Relaxed surfaces of NPm3Tl2OCa3 (P4mm)

Miller indices refer to the conventional cell with roughly a = 4.9 Å, c = 9.8 Å. A slab's termination, or an adsorbate's site, needn't be the most stable one. Unless it was free, the lattice is the bulk crystal's, which may come from another functional.

A (001) slab (6 Ca, 2 N, 2 O, 6 Pm and 4 Tl atoms), relaxed in r2SCAN+rVV10 with the first 10 atoms held:
20
Lattice="4.9013 0 0 0 4.9013 0 0 0 32.605" pbc="T T F"
Pm 2.451 0 12.528
Pm 0 2.451 12.528
N 2.451 2.451 12.655
Tl 0 0 15.056
Pm 2.451 2.451 15.073
O 2.451 2.451 17.532
Ca 2.451 0 17.589
Ca 0 2.451 17.589
Ca 2.451 2.451 19.909
Tl 0 0 20.002
Ca 2.451 0 7.771
Ca 0 2.451 7.771
O 2.451 2.451 7.853
Ca 2.451 2.451 10.114
Tl 0 0 10.189
Pm 2.451 0 22.325
Pm 0 2.451 22.325
N 2.451 2.451 22.518
Tl 0 0 24.559
Pm 2.451 2.451 24.846

A (110) slab (9 Ca, 3 N, 3 O, 9 Pm and 6 Tl atoms), relaxed in r2SCAN+rVV10:
30
Lattice="6.9315 0 0 0 9.7923 0 0 0 25.8773" pbc="T T F"
Pm 2.043 0.086 8.042
Ca 2.169 4.853 8.157
Ca 6.761 7.246 9.199
N 0.255 0.11 9.39
Pm 6.77 2.485 9.52
O 0.218 4.883 9.5
Tl 3.315 7.418 9.54
Tl 3.371 2.428 9.699
Ca 5.08 4.997 11.101
Pm 5.073 9.662 11.056
Ca 1.6 5.01 11.321
Pm 1.569 9.619 11.339
Tl 6.867 2.43 12.939
Pm 3.469 2.452 12.939
O 3.419 4.921 12.939
Ca 3.495 7.268 12.939
Tl 6.781 7.358 12.939
N 3.508 9.791 12.939
Pm 1.569 9.619 14.538
Ca 1.6 5.01 14.557
Ca 5.08 4.997 14.777
Pm 5.073 9.662 14.822
Tl 3.371 2.428 16.178
Tl 3.315 7.418 16.337
Pm 6.77 2.485 16.357
O 0.218 4.883 16.378
N 0.255 0.11 16.487
Ca 6.761 7.246 16.679
Ca 2.169 4.853 17.721
Pm 2.043 0.086 17.835

A (001) slab (6 Ca, 2 N, 2 O, 6 Pm and 4 Tl atoms), relaxed in r2SCAN+rVV10 with the first 10 atoms held:
20
Lattice="4.9013 0 0 0 4.9013 0 0 0 32.7448" pbc="T T F"
Tl 0 0 12.679
Pm 2.451 2.451 12.696
Ca 2.451 0 15.212
Ca 0 2.451 15.212
O 2.451 2.451 15.155
Ca 2.451 2.451 17.532
Tl 0 0 17.625
Pm 2.451 0 19.943
Pm 0 2.451 19.943
N 2.451 2.451 20.07
Ca 2.451 2.451 7.672
Tl 0 0 8.095
Pm 2.451 0 10.188
Pm 0 2.451 10.188
N 2.451 2.451 10.273
Tl 0 0 22.473
Pm 2.451 2.451 22.505
O 2.451 2.451 24.864
Ca 2.451 0 25.059
Ca 0 2.451 25.059

A (100) slab (9 Ca, 3 N, 3 O, 9 Pm and 6 Tl atoms), relaxed in r2SCAN+rVV10 with the first 10 atoms held:
30
Lattice="4.9013 0 0 0 9.7923 0 0 0 27.7333" pbc="T T F"
Tl 0 2.438 12.641
Ca 2.451 4.971 12.641
Tl 0 7.384 12.641
Pm 2.451 9.702 12.641
N 2.451 0.037 15.092
Pm 2.451 2.455 15.092
O 2.451 4.914 15.092
Ca 0 4.971 15.092
Ca 2.451 7.291 15.092
Pm 0 9.702 15.092
Ca 2.451 4.914 7.705
Pm 2.451 9.773 7.758
Tl 0 7.388 8.008
Tl 0 2.422 8.118
N 2.451 -0.001 10.107
Pm 2.451 2.468 10.245
O 2.451 4.912 10.226
Ca 0 4.965 10.238
Ca 2.451 7.287 10.187
Pm 0 9.693 10.192
Tl 0 2.415 17.526
Ca 2.451 5.006 17.521
Tl 0 7.406 17.599
Pm 2.451 9.678 17.572
O 2.451 4.911 19.811
Pm 2.451 2.469 19.931
Ca 0 4.922 19.92
N 2.451 0.086 19.957
Ca 2.451 7.266 20.13
Pm 0 9.746 20.16

A (101) slab (18 Ca, 6 N, 6 O, 18 Pm and 12 Tl atoms), relaxed in r2SCAN+rVV10 with the first 24 atoms held:
60
Lattice="9.8026 0 0 0 10.9505 0 0 0 28.6482" pbc="T T F"
Ca 2.451 3.23 12.123
Ca 7.352 3.23 12.123
Tl 0 8.743 12.142
Tl 4.901 8.743 12.142
Pm 0 5.385 13.202
Pm 4.901 5.385 13.202
Ca 2.451 0.058 13.276
Ca 7.352 0.058 13.276
N 2.451 5.499 13.259
N 7.352 5.499 13.259
Pm 2.451 7.661 14.341
Pm 7.352 7.661 14.341
Tl 0 2.216 14.356
Tl 4.901 2.216 14.356
Pm 2.451 4.289 15.393
Pm 7.352 4.289 15.393
O 2.451 9.861 15.442
O 7.352 9.861 15.442
Ca 0 9.912 15.468
Ca 4.901 9.912 15.468
Ca 2.451 1.036 16.506
Ca 7.352 1.036 16.506
Tl 0 6.55 16.525
Tl 4.901 6.55 16.525
Ca 2.467 5.461 7.907
Tl 9.761 10.911 8.247
Pm 9.584 7.687 8.528
Pm 5.028 7.595 8.651
Ca 7.491 2.437 8.841
Ca 2.383 2.072 8.945
N 2.577 7.576 8.862
N 7.361 7.808 9.058
Tl 4.855 4.396 9.931
Pm 2.419 9.692 9.901
Tl 0.077 4.437 9.961
Pm 7.331 9.873 10.06
Pm 7.375 6.374 10.903
Pm 2.427 6.52 11.004
O 2.479 1.103 11.097
Ca 4.894 1.157 11.146
O 7.327 1.161 11.122
Ca -0.001 1.149 11.19
Pm 4.904 3.172 17.536
Pm 9.795 3.211 17.545
Ca 7.313 8.794 17.592
N 2.431 3.154 17.741
N 7.365 3.295 17.722
Ca 2.504 8.909 17.682
Pm 2.447 5.461 18.695
Tl 4.993 0.058 18.79
Tl 9.733 0.155 18.794
Pm 7.296 5.655 18.797
O 2.379 7.606 19.49
O 7.62 7.837 19.65
Ca 0.162 7.875 19.723
Pm 2.513 2.035 19.784
Pm 7.333 2.303 19.789
Ca 4.463 7.805 20.117
Tl 4.873 4.471 20.484
Ca 7.358 9.755 20.658
